Relaxed structures from a DFT study of one Cr atom on free-standing monolayer 1H-NbS2 with one S vacancy in the upper face

They can include metastable forms and reference structures, such as a clean host or a free molecule. Learned potentials proposed many of the starting structures, and made any amorphous part.

A slab (CrNb16S31, net moment 2 μB), relaxed in rev-vdW-DF2:
48
Lattice="13.3287 0 0 -6.6643 11.543 0 0 0 17" pbc="T T F"
S 3.397 0.003 6.248
S 6.661 0.022 6.342
S 9.94 0.019 6.296
S 1.698 2.939 6.254
S 5.018 2.898 6.299
S 8.306 2.906 6.321
S 11.626 2.92 6.274
S 6.668 5.748 6.315
S -0.001 5.766 6.316
S 3.348 5.759 6.344
S 4.987 8.605 6.296
S 8.345 8.619 6.271
S -1.672 8.664 6.316
S 9.984 5.769 6.364
S 1.662 8.659 6.355
S 0.012 0.015 6.832
Nb 1.898 1.083 7.806
Nb 11.481 1.086 7.84
Nb 6.689 9.405 7.84
Nb 4.98 1.02 7.89
Nb 8.315 1.006 7.9
Nb 0.011 3.821 7.856
Nb 3.371 3.802 7.89
Nb 6.641 3.845 7.9
Nb 9.959 3.805 7.905
Nb -1.649 6.745 7.885
Nb 1.68 6.706 7.884
Nb 5.029 6.705 7.899
Nb 8.269 6.729 7.902
Nb -3.349 9.646 7.859
Nb -0.021 9.644 7.887
Nb 3.351 9.631 7.85
S 1.647 2.867 9.445
S 0 5.742 9.438
S -3.333 5.777 9.433
S 3.336 5.755 9.448
S -1.692 8.676 9.442
S 6.65 0.016 9.451
S 9.984 0.032 9.486
S -1.641 2.882 9.456
S 5 2.888 9.491
S 8.305 2.904 9.485
S 6.666 5.75 9.489
S 1.632 8.643 9.468
S 5.022 8.642 9.485
S -4.986 8.685 9.459
S -3.35 11.538 9.451
Cr 3.299 9.605 10.752

A slab (CrNb16S31, net moment 2 μB), relaxed in rev-vdW-DF2:
48
Lattice="13.3287 0 0 -6.6643 11.543 0 0 0 17" pbc="T T F"
S 3.374 0.002 6.691
S 9.946 0.003 6.693
S -1.687 2.967 6.73
S 1.682 2.963 6.729
S 6.66 5.75 6.74
S -4.959 8.601 6.661
S 4.957 8.599 6.661
S 6.66 0.024 6.814
S 5.009 2.902 6.771
S 8.308 2.904 6.771
S -3.337 5.778 6.796
S 0 5.774 6.773
S 3.334 5.779 6.796
S -1.66 8.67 6.752
S 1.655 8.67 6.751
S 6.659 11.501 6.931
Nb 1.739 1.046 8.174
Nb 11.586 1.05 8.174
Nb 6.665 9.432 8.16
Nb 4.953 1.004 8.342
Nb 8.375 1.004 8.344
Nb 3.359 3.843 8.339
Nb 9.961 3.84 8.337
Nb 0.002 3.887 8.347
Nb 6.658 3.882 8.347
Nb 5.046 6.736 8.322
Nb 8.276 6.731 8.319
Nb -1.646 6.758 8.337
Nb 1.649 6.756 8.337
Nb -3.366 9.631 8.273
Nb 0.004 9.594 8.341
Nb 3.367 9.629 8.273
S -5.035 8.719 9.841
S 5.033 8.721 9.844
S -3.444 11.534 9.848
S 3.438 11.533 9.845
S 6.66 0.015 9.875
S 5.007 2.895 9.916
S 8.313 2.896 9.915
S 11.647 2.905 9.948
S -3.347 5.797 9.871
S 0 5.781 9.916
S 3.342 5.798 9.876
S 6.662 5.786 9.919
S -1.709 8.7 9.887
S 1.705 8.7 9.888
S 1.679 2.901 9.951
Cr -0.002 1.373 10.339

A slab (CrNb16S31, net moment 1 μB), relaxed in rev-vdW-DF2:
48
Lattice="13.3287 0 0 -6.6643 11.543 0 0 0 17" pbc="T T F"
Cr -5.14 10.663 6.597
S 3.48 0.066 7.04
S 8.347 8.496 7.04
S 1.685 2.933 7.133
S -1.642 8.642 7.138
S 4.967 8.617 7.133
S 6.703 0.026 7.216
S 9.94 0.025 7.196
S 5.026 2.922 7.206
S 8.318 2.893 7.198
S 11.613 2.921 7.196
S 6.647 5.729 7.206
S 9.993 5.725 7.216
S -0.008 5.756 7.199
S 3.341 5.767 7.223
S 1.675 8.671 7.199
S 13.207 0.071 7.689
Nb 1.865 1.055 8.678
Nb -1.689 6.755 8.749
Nb 6.683 9.4 8.678
Nb -3.299 9.599 8.662
Nb -0.031 9.628 8.749
Nb 5.02 0.99 8.752
Nb 8.33 1.027 8.803
Nb 11.431 1.096 8.812
Nb 0.003 3.818 8.751
Nb 3.337 3.815 8.768
Nb 6.692 3.832 8.792
Nb 9.94 3.816 8.803
Nb 1.65 6.743 8.754
Nb 5.028 6.745 8.768
Nb 8.317 6.701 8.753
Nb 3.359 9.631 8.751
S 6.649 0 10.324
S 1.635 2.852 10.317
S 4.993 2.882 10.34
S -3.34 5.784 10.324
S -0.014 5.764 10.306
S 3.331 5.772 10.308
S 6.665 5.778 10.34
S -4.992 8.676 10.269
S -1.701 8.677 10.298
S 1.665 8.672 10.306
S 5.012 8.701 10.317
S -3.346 11.528 10.269
S -1.658 2.922 10.38
S 8.309 2.898 10.403
S 3.304 11.518 10.38

A slab (CrNb16S31, net moment 2 μB), relaxed in rev-vdW-DF2:
48
Lattice="13.3287 0 0 -6.6643 11.543 0 0 0 17" pbc="T T F"
Cr -0.004 1.768 6.591
S 1.792 2.988 7.047
S 11.528 2.987 7.047
S 3.377 0.001 7.129
S 9.945 0.001 7.133
S 0 5.806 7.142
S 6.662 0.017 7.22
S 5.043 2.899 7.21
S 8.281 2.899 7.211
S 3.372 5.803 7.216
S 6.662 5.772 7.192
S 9.954 5.804 7.215
S 4.993 8.603 7.193
S 8.335 8.604 7.193
S -1.685 8.666 7.198
S 1.682 8.665 7.197
S 6.66 11.408 7.68
Nb 1.842 1.091 8.679
Nb 11.481 1.088 8.681
Nb -0.005 3.889 8.664
Nb 3.357 9.642 8.75
Nb 4.968 0.984 8.767
Nb 8.351 0.982 8.769
Nb 3.371 3.861 8.753
Nb 6.662 3.91 8.792
Nb 9.955 3.865 8.753
Nb -1.658 6.711 8.751
Nb 1.66 6.713 8.751
Nb 5.049 6.711 8.805
Nb 8.274 6.709 8.803
Nb 6.666 9.361 8.809
Nb -3.356 9.642 8.751
Nb 0.002 9.606 8.754
S 6.661 0.007 10.309
S -1.652 2.89 10.268
S 1.645 2.89 10.268
S 4.992 2.889 10.335
S 8.332 2.889 10.335
S -0.001 5.738 10.297
S -3.328 5.77 10.325
S 3.323 5.77 10.325
S -1.681 8.658 10.306
S 1.677 8.659 10.308
S -3.379 11.54 10.319
S 3.373 11.539 10.318
S 6.663 5.761 10.409
S -4.966 8.655 10.38
S 4.965 8.657 10.38

A slab (CrNb16S31, net moment 3 μB), relaxed in rev-vdW-DF2:
48
Lattice="13.3287 0 0 -6.6643 11.543 0 0 0 17" pbc="T T F"
S -0.909 3.129 6.128
S 1.96 2.809 7.096
S -0.008 5.943 7.179
S 3.4 5.747 7.325
S -3.184 11.47 7.261
S 6.752 0.015 7.444
S 10.013 0.056 7.425
S 5.111 2.851 7.396
S 6.697 5.695 7.446
S 8.337 8.548 7.378
S -1.657 8.632 7.366
S 4.98 8.565 7.352
S 1.695 8.667 7.352
Nb 10.728 2.416 7.488
S 8.358 2.875 7.604
S 10.007 5.546 7.606
S 13.226 0.073 8.079
Nb 0.129 3.836 8.336
Nb 1.956 0.994 8.756
Nb 1.71 6.705 8.841
Nb 3.386 3.827 8.87
Nb -1.666 6.739 8.923
Nb 6.624 9.391 8.9
Nb -3.355 9.597 8.916
Nb 0.019 9.596 8.945
Nb 5.041 0.932 8.968
Nb 5.023 6.67 8.961
Nb 3.334 9.569 8.961
Nb 8.31 0.871 9.131
Nb 6.586 3.822 9.08
Nb 8.262 6.669 9.052
Cr 11.361 0.629 9.169
Nb 9.611 3.929 9.569
S -1.599 2.793 9.735
S 1.548 2.849 10.225
S 0.001 5.56 10.244
S 3.284 5.709 10.458
S 1.653 8.547 10.479
S -1.663 8.632 10.488
S 4.979 8.603 10.531
S 8.301 8.688 10.524
S -3.379 11.512 10.483
S 4.901 2.839 10.552
S 6.612 5.762 10.624
S -0.054 11.449 10.584
S -3.289 5.95 10.727
S 3.292 11.38 10.667
S 8.094 2.736 10.872

A slab (CrNb16S31), relaxed in rev-vdW-DF2:
48
Lattice="13.3287 0 0 -6.6643 11.543 0 0 0 17" pbc="T T F"
S 9.785 0.614 6.207
S -1.607 3.336 6.672
S 8.205 3.125 6.934
S 1.768 2.932 7.029
S -0.066 11.505 7.001
S 4.988 2.917 7.127
S -3.376 5.94 7.123
S 0.093 5.914 7.145
S -3.295 11.536 7.055
S 6.605 5.853 7.224
S -1.665 8.693 7.153
S 3.39 5.791 7.277
S 8.259 8.657 7.254
S 1.804 8.682 7.447
Cr 3.376 10.303 7.355
S 4.954 8.661 7.495
Nb 11.453 1.34 7.843
S 6.629 11.417 7.752
Nb 8.331 1.08 8.293
Nb 0.065 3.864 8.528
Nb 9.953 3.895 8.479
Nb 5.013 0.979 8.636
Nb 1.852 1.059 8.584
Nb 3.36 3.823 8.75
Nb 6.66 3.865 8.693
Nb -1.642 6.759 8.705
Nb -3.335 9.661 8.719
Nb -0.047 9.658 8.738
Nb 8.29 6.718 8.802
Nb 1.715 6.629 8.875
Nb 5.012 6.644 8.948
Nb 6.76 9.374 9.014
S 3.507 11.421 9.384
Nb 3.335 8.99 9.581
S 11.681 2.708 9.847
S 6.832 0.099 10.114
S 8.421 2.808 10.065
S 3.349 0.04 10.239
S 1.594 2.817 10.211
S 10.045 5.669 10.208
S 5.038 2.82 10.26
S -0.059 5.636 10.262
S -1.69 8.676 10.278
S 6.745 5.639 10.4
S -4.815 8.619 10.438
S 3.332 5.63 10.453
S 1.332 8.547 10.632
S 5.292 8.488 10.793

A slab (CrNb16S31, net moment 2 μB), relaxed in rev-vdW-DF2:
48
Lattice="13.3287 0 0 -6.6643 11.543 0 0 0 17" pbc="T T F"
S 6.662 5.757 6.59
S -4.966 8.652 6.619
S 4.965 8.654 6.62
S 6.661 0.003 6.69
S -1.651 2.884 6.733
S 1.644 2.884 6.733
S 4.992 2.883 6.664
S 8.331 2.884 6.664
S -0.001 5.732 6.702
S -3.328 5.765 6.674
S 3.323 5.764 6.674
S -1.681 8.653 6.692
S 1.677 8.654 6.692
S -3.38 11.536 6.681
S 3.373 11.535 6.682
Nb 4.967 0.979 8.232
Nb 8.352 0.977 8.23
Nb 3.371 3.856 8.247
Nb 6.661 3.905 8.206
Nb 9.954 3.858 8.247
Nb -1.658 6.705 8.249
Nb 1.659 6.707 8.248
Nb 5.048 6.707 8.194
Nb 8.275 6.706 8.196
Nb 6.667 9.358 8.191
Nb -3.355 9.639 8.249
Nb 0 9.602 8.245
Nb 3.357 9.639 8.25
Nb 1.845 1.086 8.323
Nb 11.479 1.083 8.321
Nb -0.005 3.884 8.337
S 6.661 11.405 9.319
S 6.662 0.013 9.778
S 5.043 2.894 9.789
S 8.281 2.894 9.788
S 3.372 5.798 9.782
S 6.662 5.767 9.806
S 9.953 5.798 9.783
S 4.992 8.599 9.806
S 8.336 8.599 9.807
S -1.685 8.661 9.8
S 1.681 8.66 9.801
S -0.001 5.802 9.859
S -3.286 11.539 9.872
S 3.279 11.539 9.868
S 1.793 2.984 9.954
S 11.527 2.983 9.954
Cr -0.004 1.765 10.41

A slab (CrNb16S31, net moment 3 μB), relaxed in rev-vdW-DF2:
48
Lattice="13.3287 0 0 -6.6643 11.543 0 0 0 17" pbc="T T F"
S 1.961 2.691 6.652
S 11.364 2.703 6.653
S -0.008 6.087 6.78
S 5.034 2.901 7.02
S 8.289 2.898 7.019
S -3.329 5.768 7.023
S 3.325 5.77 7.027
S 6.663 5.767 7.024
S -3.346 11.479 7.04
S 3.346 11.483 7.04
S -1.715 8.688 7.059
S 1.711 8.685 7.058
S 5.018 8.667 7.072
S 8.306 8.663 7.069
S -0.004 11.534 7.077
Nb 0.003 3.811 7.329
Nb 4.963 1.002 8.592
Nb 8.362 0.997 8.59
Nb 1.857 1.157 8.567
Nb 11.469 1.165 8.565
Nb 3.323 3.784 8.553
Nb 9.995 3.787 8.553
Nb 6.662 3.858 8.597
Nb -1.646 6.736 8.571
Nb 1.635 6.729 8.573
Nb 5.017 6.7 8.606
Nb 8.312 6.7 8.605
Nb -3.365 9.614 8.647
Nb 0.005 9.576 8.617
Nb 3.356 9.618 8.649
Nb 6.664 9.363 8.723
S -0.005 0.024 9.579
Cr 0.003 3.764 9.612
S 6.66 0.012 10.13
S -3.307 5.734 10.124
S 3.303 5.737 10.121
S 3.328 0.004 10.178
S 9.997 0.011 10.177
S 5.002 2.914 10.152
S 8.323 2.912 10.152
S 6.664 5.745 10.179
S -0.009 5.867 10.224
S -1.69 8.634 10.173
S 1.686 8.633 10.175
S 1.858 2.822 10.348
S 11.469 2.83 10.346
S 4.973 8.578 10.256
S 8.349 8.572 10.257

A slab (CrNb16S31), relaxed in rev-vdW-DF2:
48
Lattice="13.3287 0 0 -6.6643 11.543 0 0 0 17" pbc="T T F"
S 1.96 2.716 6.208
S -0.072 6.116 6.369
S 3.453 5.842 6.548
S 5.153 2.882 6.6
S -3.208 11.404 6.563
S 6.74 5.77 6.741
S -1.694 8.669 6.724
S 1.754 8.775 6.738
S 6.776 0.009 6.793
S 8.304 8.623 6.762
S 5.022 8.754 6.791
S 8.443 2.846 6.935
S 9.995 5.577 6.886
S 10.158 0.072 7.152
Nb 0.548 4.161 7.419
S -1.472 2.795 7.614
Nb 1.925 1.002 7.986
Nb 3.417 3.88 8.054
Nb 1.782 6.744 8.127
Nb 4.991 1.004 8.199
Nb 6.647 3.843 8.308
Nb 5.033 6.721 8.252
Nb -1.724 6.755 8.263
Nb -3.37 9.601 8.282
Nb -0.009 9.585 8.296
Nb 8.324 6.712 8.364
Nb 6.673 9.409 8.418
Nb 8.268 0.976 8.521
Nb 3.351 9.555 8.473
Nb 9.896 3.787 8.706
S 0.091 0.094 9.249
Nb 11.23 0.954 9.155
S 1.642 2.922 9.506
Cr -0.569 3.466 9.644
S 0.048 5.639 9.552
S 3.297 0.062 9.747
S 3.344 5.711 9.725
S 4.899 2.896 9.777
S -1.696 8.639 9.849
S 6.633 5.765 9.874
S 1.59 8.506 9.856
S -4.974 8.628 9.946
S -0.168 11.498 9.878
S -3.332 5.846 9.999
S 5.009 8.545 9.972
S 8.061 2.875 10.066
S 2.973 11.267 10.328
S 11.027 2.76 10.792

A slab (CrNb16S31, net moment 3 μB), relaxed in rev-vdW-DF2:
48
Lattice="13.3287 0 0 -6.6643 11.543 0 0 0 17" pbc="T T F"
S 2.153 2.899 6.278
S -0.046 6.192 6.459
S -3.097 11.502 6.631
S 3.505 5.868 6.829
S 8.341 8.583 6.809
S -1.671 8.731 6.823
S 5.261 2.96 6.904
S 1.696 8.776 6.939
S 9.945 5.621 7.027
S 6.699 5.781 7.024
S 4.909 8.724 6.994
S 6.843 0.073 7.065
S -1.58 3.03 7.141
S 8.492 2.812 7.28
Nb 0.508 4.147 7.419
S 10.11 0.049 7.691
S 13.068 0.287 7.999
Nb 1.988 1.058 8.002
Nb 3.444 3.877 8.29
Nb 1.702 6.72 8.3
Nb -1.701 6.791 8.323
Nb -3.378 9.665 8.342
Nb 5.014 1.029 8.421
Nb 6.727 9.499 8.351
Nb 5.031 6.816 8.543
Nb 8.337 6.764 8.543
Nb -0.09 9.631 8.496
Nb 6.726 3.89 8.649
Nb 3.139 9.435 8.774
Nb 8.241 0.929 8.934
Nb 10.092 3.792 8.851
Cr -0.553 2.274 8.956
S 1.481 2.969 9.502
S -0.066 5.528 9.569
S 3.182 0.101 9.842
Nb 11.423 0.054 9.805
S 3.305 5.769 9.937
S 4.913 2.922 10.022
S -1.781 8.634 9.959
S -4.987 8.774 10.006
S -3.262 5.839 10.112
S 6.663 5.877 10.142
S 1.419 8.395 10.091
S 5.135 9.058 10.232
S -0.288 11.482 10.161
S 8.257 2.944 10.37
S 11.373 2.362 10.621
S 2.659 11.12 10.722

A slab (CrNb16S31, net moment 3 μB), relaxed in rev-vdW-DF2:
48
Lattice="13.3287 0 0 -6.6643 11.543 0 0 0 17" pbc="T T F"
S -1.613 3.42 6.438
S 1.828 3.026 6.749
S 3.459 0.028 6.807
S -4.949 8.657 6.845
S -3.382 5.863 6.9
S 0.071 5.933 6.881
S 4.918 8.603 6.932
S -1.613 8.702 6.933
S 6.757 0.036 7.018
S 8.35 2.846 6.991
S 5.092 2.96 6.956
S 3.435 5.833 7.016
S 6.646 5.79 7.048
S 1.671 8.687 7.016
S 3.445 11.516 7.399
S 13.237 0.085 7.542
Cr 11.614 1.591 7.546
Nb 0.071 3.877 8.245
Nb 1.911 1.133 8.269
Nb 10.011 3.91 8.382
Nb 6.64 9.405 8.371
Nb -3.341 9.656 8.431
Nb 5.048 1.023 8.49
Nb 3.39 3.881 8.503
Nb -1.663 6.744 8.459
Nb 1.719 6.709 8.545
Nb 8.339 6.773 8.532
Nb 6.69 3.858 8.591
Nb 5.018 6.828 8.64
Nb -0.009 9.646 8.562
Nb 8.303 0.994 8.704
Nb 3.267 9.462 8.689
S 11.738 2.565 9.594
Nb 4.956 11.515 9.57
S 1.623 2.866 9.929
S 3.277 0.038 9.967
S -3.301 5.744 10.028
S -0.03 5.663 9.968
S -4.98 8.748 10.029
S -1.717 8.657 10.04
S 6.552 0.023 10.143
S 5.013 2.904 10.101
S 8.466 2.97 10.129
S 3.359 5.752 10.132
S 6.708 5.804 10.13
S 1.568 8.543 10.169
S 5.132 8.958 10.271
S 2.871 11.347 10.562

A slab (CrNb16S31, net moment 3 μB), relaxed in rev-vdW-DF2:
48
Lattice="13.3287 0 0 -6.6643 11.543 0 0 0 17" pbc="T T F"
S 9.999 0.179 6.658
S 5.167 8.58 6.656
S 3.327 0.019 6.84
S 1.673 2.872 6.843
S 5.001 2.889 6.817
S 8.309 2.877 6.831
S 6.642 5.762 6.832
S 1.569 8.612 6.785
S -1.624 2.85 6.856
S -3.325 5.78 6.868
S 0.032 5.75 6.86
S 3.334 5.811 6.881
S -5.003 8.714 6.855
S -1.672 8.698 6.861
S 0.034 11.529 6.877
Cr 3.395 9.649 7.408
Nb 5.012 0.993 8.4
Nb 8.379 0.998 8.431
Nb 0.013 3.824 8.419
Nb 3.365 3.844 8.401
Nb 6.653 3.845 8.383
Nb 9.98 3.805 8.393
Nb 8.282 6.742 8.395
Nb -1.623 6.753 8.405
Nb 1.656 6.764 8.445
Nb 5.052 6.77 8.432
Nb 0.009 9.599 8.445
Nb -3.345 9.652 8.419
Nb 11.381 1.036 8.473
Nb 1.873 1.081 8.478
Nb 6.596 9.344 8.475
S 6.651 11.541 9.432
Nb 3.382 9.642 9.695
S 9.99 5.772 9.922
S 3.394 0.026 10.03
S 6.673 0.011 9.976
S -1.664 2.938 9.994
S 1.71 2.928 10.028
S 5.015 2.897 9.97
S 8.289 2.924 9.964
S 0.002 5.734 9.976
S 6.673 5.72 9.964
S 3.342 5.776 9.973
S -4.946 8.64 9.995
S -1.702 8.68 9.976
S 1.405 8.516 10.231
S 9.935 0.369 10.34
S 5.298 8.426 10.344

A slab (CrNb16S31, net moment 1 μB), relaxed in rev-vdW-DF2:
48
Lattice="13.3287 0 0 -6.6643 11.543 0 0 0 17" pbc="T T F"
S -1.671 2.93 6.618
S 8.295 2.906 6.597
S 3.292 11.525 6.619
S 6.637 0.007 6.677
S 1.624 2.859 6.684
S 4.981 2.888 6.658
S -0.026 5.771 6.693
S 3.318 5.78 6.692
S 6.654 5.785 6.658
S 9.977 5.791 6.677
S -5.003 8.683 6.731
S -1.714 8.685 6.703
S 1.653 8.68 6.693
S 5 8.707 6.684
S -3.357 11.534 6.731
Nb 5.006 0.997 8.247
Nb 8.319 1.034 8.196
Nb 11.419 1.103 8.185
Nb -0.01 3.825 8.248
Nb 3.328 3.822 8.231
Nb 6.677 3.841 8.207
Nb 9.928 3.822 8.196
Nb 5.018 6.75 8.231
Nb 8.304 6.709 8.247
Nb 1.637 6.75 8.245
Nb 3.347 9.639 8.249
Nb 1.855 1.063 8.324
Nb -1.701 6.762 8.251
Nb 6.672 9.405 8.324
Nb -3.311 9.607 8.338
Nb -0.042 9.635 8.251
S 13.196 0.077 9.306
S 6.691 0.034 9.783
S 9.929 0.033 9.802
S 5.015 2.929 9.795
S 8.305 2.901 9.801
S 11.6 2.928 9.802
S 6.636 5.736 9.795
S 9.981 5.731 9.783
S -0.02 5.763 9.801
S 3.327 5.774 9.776
S 1.664 8.679 9.801
S 1.674 2.942 9.867
S -1.653 8.65 9.862
S 4.954 8.622 9.867
S 3.47 0.073 9.961
S 8.336 8.501 9.962
Cr -5.15 10.669 10.403

A slab (CrNb16S31), relaxed in rev-vdW-DF2:
48
Lattice="13.3287 0 0 -6.6643 11.543 0 0 0 17" pbc="T T F"
S -1.101 3.163 6.242
S 9.613 0.397 6.36
S 1.841 2.822 7.065
S -0.13 11.379 7.123
S 5.067 2.864 7.215
S -0.014 5.91 7.236
S -3.281 11.473 7.17
S 3.381 5.758 7.294
S -1.704 8.587 7.31
S 8.297 8.609 7.312
S 8.686 3.1 7.423
S 6.718 5.75 7.374
S 1.745 8.638 7.422
S 4.971 8.624 7.35
Cr 4.425 10.814 7.537
S 10.013 5.712 7.609
Nb 10.936 2.029 7.664
S 12.967 0.258 8.236
Nb 8.089 0.967 8.496
Nb 0.128 3.846 8.461
Nb 1.841 0.947 8.674
Nb 5.009 0.932 8.777
Nb 3.362 3.803 8.779
Nb -0.03 9.533 8.845
Nb 6.643 3.751 8.851
Nb 1.709 6.629 8.895
Nb 5.011 6.629 8.929
Nb 6.72 9.479 8.871
Nb -3.358 9.627 8.857
Nb -1.648 6.794 8.98
Nb 8.291 6.774 9.002
Nb 3.375 9.198 9.256
S 10.093 0.03 9.511
Nb 9.657 4.073 9.541
S 11.65 2.839 9.844
S 1.577 2.805 10.22
S 0 5.56 10.327
S 0.049 11.498 10.289
S 3.311 0.028 10.364
S 4.964 2.823 10.379
S 3.338 5.625 10.446
S 8.142 2.614 10.544
S 6.681 5.643 10.487
S -1.677 8.718 10.476
S -5.013 8.756 10.511
S 1.503 8.511 10.573
S 5.156 8.494 10.634
S -3.304 6.036 10.758

A slab (CrNb16S31), relaxed in rev-vdW-DF2:
48
Lattice="13.3287 0 0 -6.6643 11.543 0 0 0 17" pbc="T T F"
S 1.757 2.806 6.398
S 5.074 2.872 6.542
S 3.39 5.786 6.543
S 0.001 5.852 6.489
S -3.274 11.461 6.525
S 6.719 5.761 6.591
S -4.973 8.613 6.621
S -1.655 8.634 6.62
S 1.745 8.709 6.622
S 5.042 8.714 6.622
S 6.748 0.004 6.673
S 8.401 2.901 6.738
S 10.029 5.669 6.737
S 11.631 2.771 6.784
S 10.154 0.066 6.866
Nb 0.151 3.882 7.877
Nb 1.896 1.006 8.059
Nb 4.983 0.996 8.134
Nb 3.367 3.819 8.065
Nb 1.71 6.716 8.094
Nb 5.058 6.719 8.138
Nb 6.643 3.874 8.179
Nb -1.644 6.719 8.189
Nb 8.323 6.692 8.225
Nb 6.715 9.402 8.233
Nb -3.324 9.596 8.177
Nb 0.019 9.576 8.183
Nb 8.351 1.009 8.304
Nb 3.389 9.614 8.257
Nb 9.974 3.789 8.422
Nb 11.427 1.232 8.685
S 0.047 0.017 9.27
S 1.678 2.884 9.65
S 3.351 0.01 9.717
S 4.963 2.891 9.707
S 0.058 5.724 9.683
S 3.358 5.735 9.652
S -1.667 8.643 9.748
S 1.682 8.586 9.733
S -0.063 11.518 9.737
S 8.152 2.91 9.846
S -3.314 5.815 9.833
S 6.642 5.762 9.767
S -4.962 8.611 9.801
S 5.031 8.591 9.803
S 3.186 11.409 9.951
Cr -0.426 3.579 10.317
S 10.958 2.668 10.602

A slab (CrNb16S31), relaxed in rev-vdW-DF2:
48
Lattice="13.3287 0 0 -6.6643 11.543 0 0 0 17" pbc="T T F"
S 11.018 2.738 6.207
S 2.965 11.243 6.674
S 8.054 2.851 6.936
S -3.338 5.824 7.002
S 5.004 8.524 7.033
S 6.627 5.742 7.129
S 1.583 8.483 7.147
S 8.348 8.606 7.055
S -0.174 11.474 7.123
S 4.891 2.871 7.223
S -1.702 8.615 7.153
S 3.291 0.038 7.253
S 3.338 5.689 7.278
Cr -0.579 3.447 7.355
S 0.042 5.618 7.448
S 1.632 2.9 7.496
S 0.085 0.07 7.747
Nb 11.225 0.932 7.843
Nb 9.889 3.765 8.295
Nb 8.261 0.951 8.48
Nb 3.344 9.532 8.53
Nb 8.318 6.691 8.638
Nb 6.67 9.387 8.588
Nb 6.638 3.82 8.693
Nb -1.73 6.731 8.739
Nb -3.375 9.577 8.719
Nb -0.016 9.563 8.706
Nb 4.984 0.98 8.802
Nb 5.026 6.698 8.752
Nb 3.411 3.856 8.947
Nb 1.776 6.721 8.876
Nb 1.92 0.977 9.014
S -1.479 2.771 9.385
Nb 0.541 4.136 9.581
S 10.153 0.05 9.848
S 8.435 2.823 10.065
S 9.989 5.552 10.115
S 8.299 8.6 10.242
S 5.016 8.731 10.212
S 0.106 11.529 10.209
S 6.735 5.746 10.26
S -1.7 8.646 10.279
S 1.747 8.752 10.264
S 5.146 2.857 10.401
S -3.214 11.38 10.438
S 3.447 5.818 10.454
S -0.077 6.091 10.633
S 1.953 2.692 10.793

A slab (CrNb16S31), relaxed in rev-vdW-DF2:
48
Lattice="13.3287 0 0 -6.6643 11.543 0 0 0 17" pbc="T T F"
S 10.014 0.112 6.395
S 6.621 0.041 6.542
S -1.625 2.97 6.53
S 8.306 2.952 6.542
S 1.597 8.616 6.489
S 3.264 0.008 6.626
S 1.691 2.92 6.627
S 4.982 2.936 6.592
S 0.014 5.787 6.625
S -1.75 8.7 6.621
S 3.405 5.846 6.738
S 6.618 5.826 6.741
S 9.952 5.842 6.674
S 5.115 8.692 6.789
S 8.192 8.761 6.868
Nb 3.224 9.73 7.885
Nb 4.986 1.019 8.139
Nb 8.336 0.993 8.062
Nb 11.498 1.128 8.057
Nb 9.97 3.819 8.134
Nb 0.002 9.656 8.095
Nb 1.835 1.106 8.244
Nb 6.661 3.817 8.177
Nb 0.015 3.858 8.181
Nb 3.371 3.855 8.223
Nb -1.639 6.771 8.185
Nb 1.672 6.753 8.19
Nb 8.285 6.727 8.307
Nb -3.354 9.663 8.254
Nb 5.058 6.748 8.423
Nb 6.551 9.274 8.694
S 13.282 0.033 9.263
S 6.683 0.039 9.652
S 9.988 0.008 9.656
S 8.344 2.846 9.705
S 11.642 2.893 9.715
S -3.278 5.728 9.739
S 0.011 5.774 9.748
S -1.611 8.707 9.734
S 1.674 8.727 9.687
S 3.379 0.056 9.806
S 1.689 2.939 9.805
S 5.021 2.869 9.765
S 6.734 5.601 9.844
S 3.284 5.758 9.831
S -4.806 8.602 9.957
Cr 3.775 9.382 10.318
S 5.534 8.149 10.605

A slab (CrNb16S31, net moment 2 μB), relaxed in rev-vdW-DF2:
48
Lattice="13.3287 0 0 -6.6643 11.543 0 0 0 17" pbc="T T F"
S 1.623 2.889 6.621
S 4.98 2.866 6.591
S -3.34 11.49 6.619
S 11.662 2.826 6.683
S 8.303 2.858 6.665
S -0.02 5.737 6.694
S 9.963 5.746 6.689
S 3.305 5.755 6.675
S 6.634 5.75 6.665
S -1.698 8.646 6.693
S 4.96 8.65 6.734
S 1.671 8.652 6.703
S 8.283 8.676 6.681
S -0.022 11.516 6.674
S 3.312 11.504 6.735
Nb 4.966 0.995 8.197
Nb 8.269 0.965 8.248
Nb 1.866 1.062 8.192
Nb 3.351 3.79 8.195
Nb 6.582 3.792 8.207
Nb 9.966 3.795 8.23
Nb -1.682 6.716 8.245
Nb 1.657 6.727 8.249
Nb 4.98 6.668 8.247
Nb 8.272 6.726 8.232
Nb -3.39 9.6 8.249
Nb 0 9.599 8.249
Nb 11.437 1.034 8.323
Nb -0.034 3.79 8.251
Nb 6.617 9.374 8.325
Nb 3.27 9.578 8.338
S 0.089 0.044 9.316
S 1.684 2.893 9.807
S 4.971 2.861 9.807
S 8.269 2.898 9.787
S -0.024 5.731 9.801
S 3.3 5.696 9.783
S 6.651 5.701 9.788
S 9.955 5.74 9.778
S -1.707 8.644 9.801
S -3.308 11.54 9.808
S -0.074 11.539 9.785
S 11.61 2.907 9.87
S 1.61 8.616 9.86
S 8.328 8.591 9.873
S 9.815 0.043 9.955
S 4.947 8.47 9.956
Cr 5.105 10.637 10.409
